Relaxed structures from a DFT study of GeH4 adsorbed on Ru(0001), with a quarter layer of O in hcp hollows (2×2)

They can include metastable forms and reference structures, such as a clean host or a free molecule. Learned potentials proposed many of the starting structures, and made any amorphous part.

A slab (GeH4O4Ru64), relaxed in r2SCAN+rVV10 with the first 32 atoms held:
73
Lattice="10.788 0 0 -5.394 9.3427 0 0 0 24" pbc="T T F"
Ru 0 1.557 5
Ru 2.697 1.557 5
Ru 5.394 1.557 5
Ru 8.091 1.557 5
Ru -1.349 3.893 5
Ru 1.349 3.893 5
Ru 4.045 3.893 5
Ru 6.743 3.893 5
Ru -2.697 6.229 5
Ru 0 6.229 5
Ru 2.697 6.229 5
Ru 5.394 6.229 5
Ru -4.045 8.564 5
Ru -1.349 8.564 5
Ru 1.349 8.564 5
Ru 4.045 8.564 5
Ru 1.349 0.779 7.126
Ru 4.045 0.779 7.126
Ru 6.743 0.779 7.126
Ru 9.44 0.779 7.126
Ru 0 3.114 7.126
Ru 2.697 3.114 7.126
Ru 5.394 3.114 7.126
Ru 8.091 3.114 7.126
Ru -1.349 5.45 7.126
Ru 1.349 5.45 7.126
Ru 4.045 5.45 7.126
Ru 6.743 5.45 7.126
Ru -2.697 7.786 7.126
Ru 0 7.786 7.126
Ru 2.697 7.786 7.126
Ru 5.394 7.786 7.126
Ru 0.008 1.557 9.213
Ru 5.4 1.556 9.212
Ru -2.691 6.225 9.22
Ru 2.703 6.224 9.214
Ru 2.7 1.521 9.263
Ru 8.095 1.534 9.264
Ru -1.323 3.905 9.276
Ru 1.33 3.906 9.269
Ru 4.067 3.903 9.273
Ru 6.721 3.909 9.273
Ru 0.008 6.202 9.273
Ru 5.396 6.202 9.274
Ru -4.021 8.575 9.267
Ru -1.37 8.578 9.263
Ru 1.375 8.577 9.262
Ru 4.023 8.579 9.26
Ru 6.832 0.734 11.349
Ru 9.357 0.737 11.348
Ru 2.697 3.144 11.345
Ru 8.091 3.116 11.268
Ru -0.004 7.79 11.261
Ru 5.398 7.789 11.261
Ru 2.697 7.891 11.341
Ru 1.401 0.707 11.379
Ru 4 0.711 11.377
Ru -0.004 3.203 11.364
Ru 5.401 3.202 11.363
Ru -1.26 5.402 11.361
Ru 1.274 5.414 11.366
Ru 4.13 5.409 11.368
Ru 6.662 5.406 11.362
Ru -2.697 7.863 11.353
H 2.711 1.705 12.363
O -0.041 1.544 12.492
O 5.447 1.543 12.492
O -2.689 6.22 12.488
O 2.704 6.289 12.47
Ge 2.706 3.4 13.891
H 2.746 4.839 14.401
H 1.451 2.729 14.462
H 3.92 2.662 14.467

A slab (GeH4O4Ru64), relaxed in r2SCAN+rVV10 with the first 32 atoms held:
73
Lattice="10.788 0 0 -5.394 9.3427 0 0 0 24" pbc="T T F"
Ru 0 1.557 5
Ru 2.697 1.557 5
Ru 5.394 1.557 5
Ru 8.091 1.557 5
Ru -1.349 3.893 5
Ru 1.349 3.893 5
Ru 4.045 3.893 5
Ru 6.743 3.893 5
Ru -2.697 6.229 5
Ru 0 6.229 5
Ru 2.697 6.229 5
Ru 5.394 6.229 5
Ru -4.045 8.564 5
Ru -1.349 8.564 5
Ru 1.349 8.564 5
Ru 4.045 8.564 5
Ru 1.349 0.779 7.126
Ru 4.045 0.779 7.126
Ru 6.743 0.779 7.126
Ru 9.44 0.779 7.126
Ru 0 3.114 7.126
Ru 2.697 3.114 7.126
Ru 5.394 3.114 7.126
Ru 8.091 3.114 7.126
Ru -1.349 5.45 7.126
Ru 1.349 5.45 7.126
Ru 4.045 5.45 7.126
Ru 6.743 5.45 7.126
Ru -2.697 7.786 7.126
Ru 0 7.786 7.126
Ru 2.697 7.786 7.126
Ru 5.394 7.786 7.126
Ru 5.401 1.55 9.224
Ru -0.002 1.556 9.227
Ru -2.69 6.228 9.213
Ru 2.701 6.225 9.21
Ru 2.705 1.53 9.266
Ru 8.102 1.525 9.26
Ru -1.322 3.904 9.267
Ru 1.325 3.897 9.261
Ru 4.073 3.898 9.256
Ru 6.723 3.908 9.254
Ru 0.006 6.2 9.251
Ru 5.4 6.204 9.252
Ru -4.015 8.572 9.259
Ru -1.385 8.58 9.254
Ru 1.385 8.557 9.265
Ru 4.018 8.569 9.261
Ru 2.696 3.111 11.257
Ru 8.091 3.108 11.254
Ru 5.399 3.219 11.34
Ru 1.277 5.392 11.346
Ru 4.136 5.392 11.336
Ru 6.663 5.405 11.346
Ru 0.006 7.783 11.325
Ru 5.408 7.78 11.275
Ru 1.421 0.737 11.35
Ru 3.958 0.761 11.377
Ru 6.82 0.773 11.354
Ru 9.373 0.773 11.38
Ru -0.002 3.213 11.359
Ru -1.271 5.406 11.357
Ru -2.733 7.859 11.388
Ru 2.689 7.837 11.522
H -1.198 8.429 12.431
O 0.034 1.595 12.501
O 5.384 1.629 12.483
O 2.738 6.046 12.525
O -2.723 6.184 12.5
H 4.083 8.465 12.452
Ge 1.094 8.114 13.484
H 6.31 0.059 14.3
H 1.351 6.971 14.472

A slab (GeH4O4Ru64), relaxed in r2SCAN+rVV10 with the first 32 atoms held:
73
Lattice="10.788 0 0 -5.394 9.3427 0 0 0 24" pbc="T T F"
Ru 0 1.557 5
Ru 2.697 1.557 5
Ru 5.394 1.557 5
Ru 8.091 1.557 5
Ru -1.349 3.893 5
Ru 1.349 3.893 5
Ru 4.045 3.893 5
Ru 6.743 3.893 5
Ru -2.697 6.229 5
Ru 0 6.229 5
Ru 2.697 6.229 5
Ru 5.394 6.229 5
Ru -4.045 8.564 5
Ru -1.349 8.564 5
Ru 1.349 8.564 5
Ru 4.045 8.564 5
Ru 1.349 0.779 7.126
Ru 4.045 0.779 7.126
Ru 6.743 0.779 7.126
Ru 9.44 0.779 7.126
Ru 0 3.114 7.126
Ru 2.697 3.114 7.126
Ru 5.394 3.114 7.126
Ru 8.091 3.114 7.126
Ru -1.349 5.45 7.126
Ru 1.349 5.45 7.126
Ru 4.045 5.45 7.126
Ru 6.743 5.45 7.126
Ru -2.697 7.786 7.126
Ru 0 7.786 7.126
Ru 2.697 7.786 7.126
Ru 5.394 7.786 7.126
Ru 0.009 1.561 9.224
Ru 5.397 1.555 9.211
Ru -2.689 6.218 9.224
Ru 2.701 6.223 9.214
Ru 2.703 1.524 9.264
Ru 8.094 1.53 9.257
Ru -1.316 3.907 9.257
Ru 1.33 3.924 9.259
Ru 4.071 3.906 9.266
Ru 6.716 3.902 9.266
Ru 0.014 6.205 9.259
Ru 5.408 6.198 9.264
Ru -4.016 8.574 9.271
Ru -1.368 8.579 9.265
Ru 1.372 8.576 9.254
Ru 4.028 8.581 9.257
Ru 6.825 0.728 11.349
Ru 9.351 0.73 11.344
Ru 2.712 3.085 11.337
Ru 8.102 3.116 11.253
Ru 4.148 5.418 11.349
Ru 0.01 7.791 11.278
Ru 5.395 7.781 11.256
Ru 2.707 7.888 11.339
Ru 1.432 0.711 11.354
Ru 3.98 0.715 11.359
Ru -0.034 3.167 11.355
Ru 5.4 3.195 11.357
Ru -1.3 5.388 11.371
Ru 6.666 5.396 11.359
Ru -2.69 7.868 11.357
Ru 1.309 5.415 11.534
O -0.017 1.489 12.481
O 5.417 1.54 12.489
O -2.731 6.23 12.499
H 0.097 6.316 12.466
O 2.86 6.345 12.528
H 2.873 2.657 12.989
Ge 1.731 3.949 13.509
H 0.732 3.113 14.312
H 2.64 4.692 14.49

A slab (GeH4O4Ru64), relaxed in r2SCAN+rVV10 with the first 32 atoms held:
73
Lattice="10.788 0 0 -5.394 9.3427 0 0 0 24" pbc="T T F"
Ru 0 1.557 5
Ru 2.697 1.557 5
Ru 5.394 1.557 5
Ru 8.091 1.557 5
Ru -1.349 3.893 5
Ru 1.349 3.893 5
Ru 4.045 3.893 5
Ru 6.743 3.893 5
Ru -2.697 6.229 5
Ru 0 6.229 5
Ru 2.697 6.229 5
Ru 5.394 6.229 5
Ru -4.045 8.564 5
Ru -1.349 8.564 5
Ru 1.349 8.564 5
Ru 4.045 8.564 5
Ru 1.349 0.779 7.126
Ru 4.045 0.779 7.126
Ru 6.743 0.779 7.126
Ru 9.44 0.779 7.126
Ru 0 3.114 7.126
Ru 2.697 3.114 7.126
Ru 5.394 3.114 7.126
Ru 8.091 3.114 7.126
Ru -1.349 5.45 7.126
Ru 1.349 5.45 7.126
Ru 4.045 5.45 7.126
Ru 6.743 5.45 7.126
Ru -2.697 7.786 7.126
Ru 0 7.786 7.126
Ru 2.697 7.786 7.126
Ru 5.394 7.786 7.126
Ru 0.006 1.554 9.218
Ru 5.4 1.552 9.219
Ru -2.689 6.229 9.214
Ru 2.703 6.229 9.213
Ru 2.704 1.532 9.273
Ru 8.094 1.532 9.274
Ru -1.324 3.904 9.267
Ru 1.327 3.907 9.263
Ru 4.073 3.906 9.264
Ru 6.719 3.908 9.263
Ru 0.003 6.191 9.259
Ru 5.398 6.204 9.265
Ru -4.02 8.578 9.273
Ru -1.369 8.578 9.265
Ru 1.371 8.574 9.269
Ru 4.025 8.581 9.27
Ru 2.692 3.121 11.263
Ru 8.096 3.119 11.263
Ru 5.394 3.221 11.346
Ru -0.001 7.817 11.336
Ru 5.394 7.788 11.266
Ru 1.437 0.73 11.36
Ru 3.967 0.743 11.366
Ru 6.831 0.737 11.369
Ru 9.359 0.733 11.361
Ru 0 3.192 11.354
Ru -1.295 5.38 11.379
Ru 1.302 5.384 11.377
Ru 4.134 5.406 11.354
Ru 6.662 5.41 11.352
Ru -2.704 7.872 11.36
Ru 2.707 7.87 11.358
H 0.014 6.384 12.352
O 0.007 1.549 12.487
O 5.401 1.615 12.477
O -2.734 6.22 12.5
O 2.745 6.218 12.5
Ge 0.019 8.265 13.843
H -1.225 9.044 14.296
H 1.244 9.088 14.271
H 0.054 6.961 14.647

A slab (GeH4O4Ru64), relaxed in r2SCAN+rVV10 with the first 32 atoms held:
73
Lattice="10.788 0 0 -5.394 9.3427 0 0 0 24" pbc="T T F"
Ru 0 1.557 5
Ru 2.697 1.557 5
Ru 5.394 1.557 5
Ru 8.091 1.557 5
Ru -1.349 3.893 5
Ru 1.349 3.893 5
Ru 4.045 3.893 5
Ru 6.743 3.893 5
Ru -2.697 6.229 5
Ru 0 6.229 5
Ru 2.697 6.229 5
Ru 5.394 6.229 5
Ru -4.045 8.564 5
Ru -1.349 8.564 5
Ru 1.349 8.564 5
Ru 4.045 8.564 5
Ru 1.349 0.779 7.126
Ru 4.045 0.779 7.126
Ru 6.743 0.779 7.126
Ru 9.44 0.779 7.126
Ru 0 3.114 7.126
Ru 2.697 3.114 7.126
Ru 5.394 3.114 7.126
Ru 8.091 3.114 7.126
Ru -1.349 5.45 7.126
Ru 1.349 5.45 7.126
Ru 4.045 5.45 7.126
Ru 6.743 5.45 7.126
Ru -2.697 7.786 7.126
Ru 0 7.786 7.126
Ru 2.697 7.786 7.126
Ru 5.394 7.786 7.126
Ru 0.006 1.554 9.212
Ru 5.404 1.554 9.213
Ru -2.689 6.222 9.212
Ru 2.703 6.225 9.22
Ru 2.704 1.529 9.262
Ru 8.097 1.533 9.273
Ru -1.324 3.9 9.272
Ru 1.326 3.904 9.271
Ru 4.073 3.899 9.265
Ru 6.712 3.91 9.258
Ru 0.007 6.2 9.276
Ru 5.403 6.202 9.265
Ru -4.018 8.573 9.262
Ru -1.367 8.575 9.262
Ru 1.377 8.572 9.276
Ru 4.025 8.579 9.271
Ru 1.447 0.722 11.341
Ru 3.969 0.728 11.348
Ru 2.703 3.116 11.262
Ru 8.118 3.1 11.344
Ru 0.002 7.785 11.267
Ru 5.395 7.78 11.262
Ru -2.691 7.877 11.347
Ru 6.824 0.725 11.367
Ru 9.371 0.73 11.366
Ru 0.008 3.198 11.366
Ru 5.36 3.183 11.378
Ru -1.261 5.406 11.367
Ru 1.272 5.402 11.361
Ru 4.121 5.407 11.351
Ru 6.665 5.445 11.378
Ru 2.7 7.876 11.361
H 6.867 3.82 12.361
O 0.06 1.522 12.47
O 5.368 1.515 12.494
O 2.702 6.226 12.488
O -2.674 6.272 12.493
Ge 8.351 2.98 13.889
H -1.167 2.298 14.394
H 7.147 2.224 14.463
H -2.47 4.401 14.466

A slab (GeH4O4Ru64), relaxed in r2SCAN+rVV10 with the first 32 atoms held:
73
Lattice="10.788 0 0 -5.394 9.3427 0 0 0 24" pbc="T T F"
Ru 0 1.557 5
Ru 2.697 1.557 5
Ru 5.394 1.557 5
Ru 8.091 1.557 5
Ru -1.349 3.893 5
Ru 1.349 3.893 5
Ru 4.045 3.893 5
Ru 6.743 3.893 5
Ru -2.697 6.229 5
Ru 0 6.229 5
Ru 2.697 6.229 5
Ru 5.394 6.229 5
Ru -4.045 8.564 5
Ru -1.349 8.564 5
Ru 1.349 8.564 5
Ru 4.045 8.564 5
Ru 1.349 0.779 7.126
Ru 4.045 0.779 7.126
Ru 6.743 0.779 7.126
Ru 9.44 0.779 7.126
Ru 0 3.114 7.126
Ru 2.697 3.114 7.126
Ru 5.394 3.114 7.126
Ru 8.091 3.114 7.126
Ru -1.349 5.45 7.126
Ru 1.349 5.45 7.126
Ru 4.045 5.45 7.126
Ru 6.743 5.45 7.126
Ru -2.697 7.786 7.126
Ru 0 7.786 7.126
Ru 2.697 7.786 7.126
Ru 5.394 7.786 7.126
Ru 0.004 1.556 9.212
Ru 5.398 1.554 9.212
Ru -2.686 6.228 9.227
Ru 2.698 6.221 9.225
Ru 2.7 1.528 9.253
Ru 8.093 1.532 9.253
Ru -1.318 3.891 9.262
Ru 1.316 3.891 9.261
Ru 4.085 3.906 9.257
Ru 6.718 3.902 9.257
Ru 0 6.196 9.26
Ru 5.396 6.202 9.267
Ru -4.016 8.564 9.262
Ru -1.372 8.581 9.266
Ru 1.371 8.577 9.255
Ru 4.022 8.574 9.256
Ru 1.428 0.717 11.347
Ru 6.827 0.729 11.348
Ru 9.354 0.722 11.337
Ru 2.69 3.113 11.325
Ru 8.081 3.107 11.277
Ru -0.001 7.779 11.255
Ru 5.394 7.783 11.255
Ru 2.691 7.89 11.34
Ru 3.975 0.739 11.357
Ru 5.431 3.19 11.387
Ru -1.274 5.44 11.374
Ru 1.278 5.446 11.354
Ru 4.142 5.429 11.376
Ru 6.677 5.41 11.35
Ru -2.695 7.885 11.358
Ru 0.004 3.165 11.524
H 3.896 3.733 12.437
O -0.025 1.371 12.525
O 5.431 1.515 12.5
H -1.376 3.776 12.466
O -2.716 6.263 12.498
O 2.721 6.3 12.482
Ge 1.601 3.456 13.481
H 1.779 4.746 14.294
H 1.342 2.317 14.475

A slab (GeH4O4Ru64), relaxed in r2SCAN+rVV10 with the first 32 atoms held:
73
Lattice="10.788 0 0 -5.394 9.3427 0 0 0 24" pbc="T T F"
Ru 0 1.557 5
Ru 2.697 1.557 5
Ru 5.394 1.557 5
Ru 8.091 1.557 5
Ru -1.349 3.893 5
Ru 1.349 3.893 5
Ru 4.045 3.893 5
Ru 6.743 3.893 5
Ru -2.697 6.229 5
Ru 0 6.229 5
Ru 2.697 6.229 5
Ru 5.394 6.229 5
Ru -4.045 8.564 5
Ru -1.349 8.564 5
Ru 1.349 8.564 5
Ru 4.045 8.564 5
Ru 1.349 0.779 7.126
Ru 4.045 0.779 7.126
Ru 6.743 0.779 7.126
Ru 9.44 0.779 7.126
Ru 0 3.114 7.126
Ru 2.697 3.114 7.126
Ru 5.394 3.114 7.126
Ru 8.091 3.114 7.126
Ru -1.349 5.45 7.126
Ru 1.349 5.45 7.126
Ru 4.045 5.45 7.126
Ru 6.743 5.45 7.126
Ru -2.697 7.786 7.126
Ru 0 7.786 7.126
Ru 2.697 7.786 7.126
Ru 5.394 7.786 7.126
Ru 0.004 1.556 9.212
Ru 5.397 1.554 9.212
Ru -2.686 6.228 9.227
Ru 2.699 6.221 9.224
Ru 2.7 1.529 9.253
Ru 8.093 1.532 9.253
Ru -1.318 3.891 9.262
Ru 1.315 3.891 9.262
Ru 4.085 3.906 9.257
Ru 6.718 3.903 9.257
Ru 0 6.196 9.26
Ru 5.396 6.202 9.266
Ru -4.016 8.565 9.262
Ru -1.372 8.58 9.266
Ru 1.371 8.577 9.255
Ru 4.022 8.574 9.255
Ru 1.428 0.717 11.347
Ru 6.827 0.729 11.348
Ru 9.354 0.722 11.337
Ru 2.69 3.113 11.325
Ru 8.08 3.107 11.277
Ru -0.001 7.779 11.255
Ru 5.394 7.783 11.255
Ru 2.691 7.89 11.34
Ru 3.975 0.739 11.357
Ru 5.431 3.19 11.387
Ru -1.274 5.44 11.375
Ru 1.279 5.447 11.355
Ru 4.141 5.429 11.376
Ru 6.677 5.41 11.35
Ru -2.695 7.885 11.359
Ru 0.003 3.166 11.521
H 3.899 3.736 12.435
O -0.026 1.372 12.524
O 5.431 1.515 12.5
H -1.377 3.774 12.465
O -2.716 6.263 12.498
O 2.721 6.301 12.483
Ge 1.599 3.456 13.482
H 1.785 4.743 14.297
H 1.333 2.318 14.475

A slab (GeH4O4Ru64), relaxed in r2SCAN+rVV10 with the first 32 atoms held:
73
Lattice="10.788 0 0 -5.394 9.3427 0 0 0 24" pbc="T T F"
Ru 0 1.557 5
Ru 2.697 1.557 5
Ru 5.394 1.557 5
Ru 8.091 1.557 5
Ru -1.349 3.893 5
Ru 1.349 3.893 5
Ru 4.045 3.893 5
Ru 6.743 3.893 5
Ru -2.697 6.229 5
Ru 0 6.229 5
Ru 2.697 6.229 5
Ru 5.394 6.229 5
Ru -4.045 8.564 5
Ru -1.349 8.564 5
Ru 1.349 8.564 5
Ru 4.045 8.564 5
Ru 1.349 0.779 7.126
Ru 4.045 0.779 7.126
Ru 6.743 0.779 7.126
Ru 9.44 0.779 7.126
Ru 0 3.114 7.126
Ru 2.697 3.114 7.126
Ru 5.394 3.114 7.126
Ru 8.091 3.114 7.126
Ru -1.349 5.45 7.126
Ru 1.349 5.45 7.126
Ru 4.045 5.45 7.126
Ru 6.743 5.45 7.126
Ru -2.697 7.786 7.126
Ru 0 7.786 7.126
Ru 2.697 7.786 7.126
Ru 5.394 7.786 7.126
Ru 5.4 1.548 9.227
Ru 0.004 1.555 9.211
Ru -2.693 6.227 9.212
Ru 2.705 6.232 9.225
Ru 2.711 1.532 9.262
Ru 8.108 1.531 9.263
Ru -1.326 3.904 9.253
Ru 1.329 3.909 9.255
Ru 4.07 3.905 9.267
Ru 6.722 3.91 9.258
Ru 0.001 6.203 9.255
Ru 5.402 6.188 9.257
Ru -4.019 8.576 9.253
Ru -1.374 8.577 9.266
Ru 1.377 8.581 9.26
Ru 4.031 8.594 9.261
Ru 1.442 0.741 11.347
Ru 2.699 3.116 11.255
Ru 8.092 3.127 11.277
Ru 0.007 3.217 11.337
Ru -1.264 5.402 11.347
Ru 1.255 5.403 11.339
Ru 0.005 7.79 11.255
Ru 5.392 7.792 11.325
Ru 3.96 0.727 11.359
Ru 6.789 0.719 11.374
Ru 5.396 3.191 11.35
Ru 4.112 5.377 11.376
Ru 6.695 5.38 11.387
Ru 2.665 7.848 11.355
Ru -2.698 7.867 11.357
Ru 9.397 0.75 11.524
H 5.457 6.435 12.437
O 5.355 1.557 12.498
H 8.181 1.643 12.467
O 0.149 1.673 12.525
O -2.642 6.217 12.5
O 2.646 6.172 12.482
Ge 4.551 8.565 13.483
H 3.525 7.763 14.296
H 0.012 0.016 14.477

A slab (GeH4O4Ru64), relaxed in rev-vdW-DF2 with the first 32 atoms held:
73
Lattice="10.8452 0 0 -5.4226 9.3922 0 0 0 24.1272" pbc="T T F"
Ru 0 1.565 5.027
Ru 2.711 1.565 5.027
Ru 5.423 1.565 5.027
Ru 8.134 1.565 5.027
Ru -1.356 3.914 5.027
Ru 1.356 3.914 5.027
Ru 4.066 3.914 5.027
Ru 6.779 3.914 5.027
Ru -2.711 6.262 5.027
Ru 0 6.262 5.027
Ru 2.711 6.262 5.027
Ru 5.423 6.262 5.027
Ru -4.066 8.609 5.027
Ru -1.356 8.609 5.027
Ru 1.356 8.609 5.027
Ru 4.066 8.609 5.027
Ru 1.356 0.783 7.164
Ru 4.066 0.783 7.164
Ru 6.779 0.783 7.164
Ru 9.49 0.783 7.164
Ru 0 3.131 7.164
Ru 2.711 3.131 7.164
Ru 5.423 3.131 7.164
Ru 8.134 3.131 7.164
Ru -1.356 5.479 7.164
Ru 1.356 5.479 7.164
Ru 4.066 5.479 7.164
Ru 6.779 5.479 7.164
Ru -2.711 7.827 7.164
Ru 0 7.827 7.164
Ru 2.711 7.827 7.164
Ru 5.423 7.827 7.164
Ru 2.717 1.534 9.311
Ru 8.136 1.54 9.305
Ru 0.009 1.568 9.273
Ru 5.426 1.563 9.262
Ru -1.326 3.926 9.303
Ru 1.338 3.943 9.307
Ru 4.091 3.926 9.313
Ru 6.753 3.922 9.313
Ru 0.013 6.239 9.308
Ru 5.436 6.233 9.311
Ru -2.704 6.252 9.273
Ru 2.716 6.256 9.265
Ru -4.04 8.619 9.319
Ru -1.374 8.625 9.313
Ru 1.377 8.62 9.302
Ru 4.051 8.625 9.305
Ru 8.145 3.133 11.315
Ru 0.009 7.834 11.341
Ru 5.423 7.823 11.319
Ru 1.437 0.717 11.414
Ru 4.003 0.722 11.419
Ru 6.86 0.733 11.409
Ru 9.404 0.737 11.405
Ru 2.726 3.103 11.396
Ru -0.035 3.182 11.412
Ru 5.429 3.21 11.416
Ru -1.31 5.417 11.43
Ru 4.168 5.447 11.407
Ru 6.705 5.427 11.418
Ru -2.706 7.908 11.416
Ru 2.72 7.927 11.4
Ru 1.319 5.444 11.582
O -0.015 1.5 12.549
H 0.086 6.35 12.525
O 5.447 1.55 12.556
O -2.746 6.265 12.567
O 2.872 6.374 12.594
H 2.894 2.658 13.051
Ge 1.736 3.974 13.587
H 0.737 3.119 14.401
H 2.662 4.725 14.572

A slab (GeH4O4Ru64), relaxed in vdW-DF2 with the first 32 atoms held:
73
Lattice="11.1785 0 0 -5.5893 9.6809 0 0 0 24.8688" pbc="T T F"
Ru 0 1.613 5.181
Ru 2.795 1.613 5.181
Ru 5.589 1.613 5.181
Ru 8.384 1.613 5.181
Ru -1.398 4.034 5.181
Ru 1.398 4.034 5.181
Ru 4.191 4.034 5.181
Ru 6.987 4.034 5.181
Ru -2.795 6.455 5.181
Ru 0 6.455 5.181
Ru 2.795 6.455 5.181
Ru 5.589 6.455 5.181
Ru -4.191 8.874 5.181
Ru -1.398 8.874 5.181
Ru 1.398 8.874 5.181
Ru 4.191 8.874 5.181
Ru 1.398 0.807 7.384
Ru 4.191 0.807 7.384
Ru 6.987 0.807 7.384
Ru 9.782 0.807 7.384
Ru 0 3.227 7.384
Ru 2.795 3.227 7.384
Ru 5.589 3.227 7.384
Ru 8.384 3.227 7.384
Ru -1.398 5.647 7.384
Ru 1.398 5.647 7.384
Ru 4.191 5.647 7.384
Ru 6.987 5.647 7.384
Ru -2.795 8.068 7.384
Ru 0 8.068 7.384
Ru 2.795 8.068 7.384
Ru 5.589 8.068 7.384
Ru 0.008 1.616 9.548
Ru 5.592 1.611 9.538
Ru -2.787 6.443 9.549
Ru 2.797 6.448 9.543
Ru 2.805 1.581 9.608
Ru 8.388 1.582 9.594
Ru 4.215 4.047 9.607
Ru 6.955 4.045 9.6
Ru -1.364 4.054 9.589
Ru 1.381 4.071 9.6
Ru 0.015 6.431 9.587
Ru 5.604 6.42 9.597
Ru -4.159 8.888 9.606
Ru -1.418 8.893 9.602
Ru 1.423 8.887 9.594
Ru 4.172 8.896 9.592
Ru 2.802 3.204 11.747
Ru 8.392 3.23 11.652
Ru -0.044 3.29 11.748
Ru 0.016 8.068 11.686
Ru 5.592 8.066 11.655
Ru 1.496 0.732 11.766
Ru 4.117 0.732 11.774
Ru 7.082 0.749 11.764
Ru 9.681 0.752 11.761
Ru 5.595 3.322 11.768
Ru -1.334 5.568 11.778
Ru 4.312 5.613 11.756
Ru 6.897 5.587 11.77
Ru -2.788 8.16 11.767
Ru 2.808 8.185 11.753
Ru 1.336 5.583 12.003
O -0.009 1.562 12.886
O 5.608 1.598 12.895
O -2.823 6.45 12.901
H 0.154 6.61 12.906
O 2.979 6.577 12.939
H 2.913 2.886 13.495
Ge 1.812 4.153 14.079
H 0.826 3.28 14.895
H 2.779 4.867 15.058

A slab (GeH4O4Ru64), relaxed in RPBE with the first 32 atoms held:
73
Lattice="10.939 0 0 -5.4695 9.4735 0 0 0 24.336" pbc="T T F"
Ru 0 1.579 5.07
Ru 2.735 1.579 5.07
Ru 5.47 1.579 5.07
Ru 8.204 1.579 5.07
Ru -1.368 3.947 5.07
Ru 1.368 3.947 5.07
Ru 4.102 3.947 5.07
Ru 6.837 3.947 5.07
Ru -2.735 6.316 5.07
Ru 0 6.316 5.07
Ru 2.735 6.316 5.07
Ru 5.469 6.316 5.07
Ru -4.102 8.684 5.07
Ru -1.368 8.684 5.07
Ru 1.368 8.684 5.07
Ru 4.102 8.684 5.07
Ru 1.368 0.79 7.226
Ru 4.102 0.79 7.226
Ru 6.837 0.79 7.226
Ru 9.572 0.79 7.226
Ru 0 3.158 7.226
Ru 2.735 3.158 7.226
Ru 5.469 3.158 7.226
Ru 8.204 3.158 7.226
Ru -1.368 5.526 7.226
Ru 1.368 5.526 7.226
Ru 4.102 5.526 7.226
Ru 6.837 5.526 7.226
Ru -2.735 7.895 7.226
Ru 0 7.895 7.226
Ru 2.735 7.895 7.226
Ru 5.47 7.895 7.226
Ru 0.009 1.583 9.348
Ru 5.472 1.577 9.337
Ru -2.727 6.306 9.349
Ru 2.74 6.31 9.339
Ru 2.741 1.547 9.396
Ru 8.206 1.551 9.385
Ru -1.335 3.962 9.386
Ru 1.348 3.979 9.391
Ru 4.126 3.961 9.397
Ru 6.809 3.957 9.395
Ru 0.013 6.292 9.388
Ru 5.482 6.284 9.393
Ru -4.072 8.695 9.401
Ru -1.388 8.701 9.396
Ru 1.391 8.696 9.383
Ru 4.083 8.701 9.385
Ru 8.215 3.161 11.405
Ru 0.01 7.9 11.433
Ru 5.47 7.891 11.408
Ru 1.45 0.723 11.511
Ru 4.037 0.728 11.517
Ru 6.92 0.739 11.504
Ru 9.483 0.741 11.498
Ru 2.746 3.132 11.5
Ru -0.037 3.209 11.509
Ru 5.475 3.239 11.513
Ru -1.321 5.465 11.53
Ru 4.205 5.497 11.504
Ru 6.762 5.474 11.513
Ru -2.729 7.977 11.513
Ru 2.745 7.997 11.495
Ru 1.33 5.489 11.701
H 0.085 6.396 12.61
O -0.022 1.509 12.653
O 5.498 1.561 12.662
O -2.775 6.319 12.675
O 2.907 6.442 12.704
H 2.902 2.701 13.168
Ge 1.766 4.018 13.72
H 0.766 3.179 14.552
H 2.703 4.743 14.719
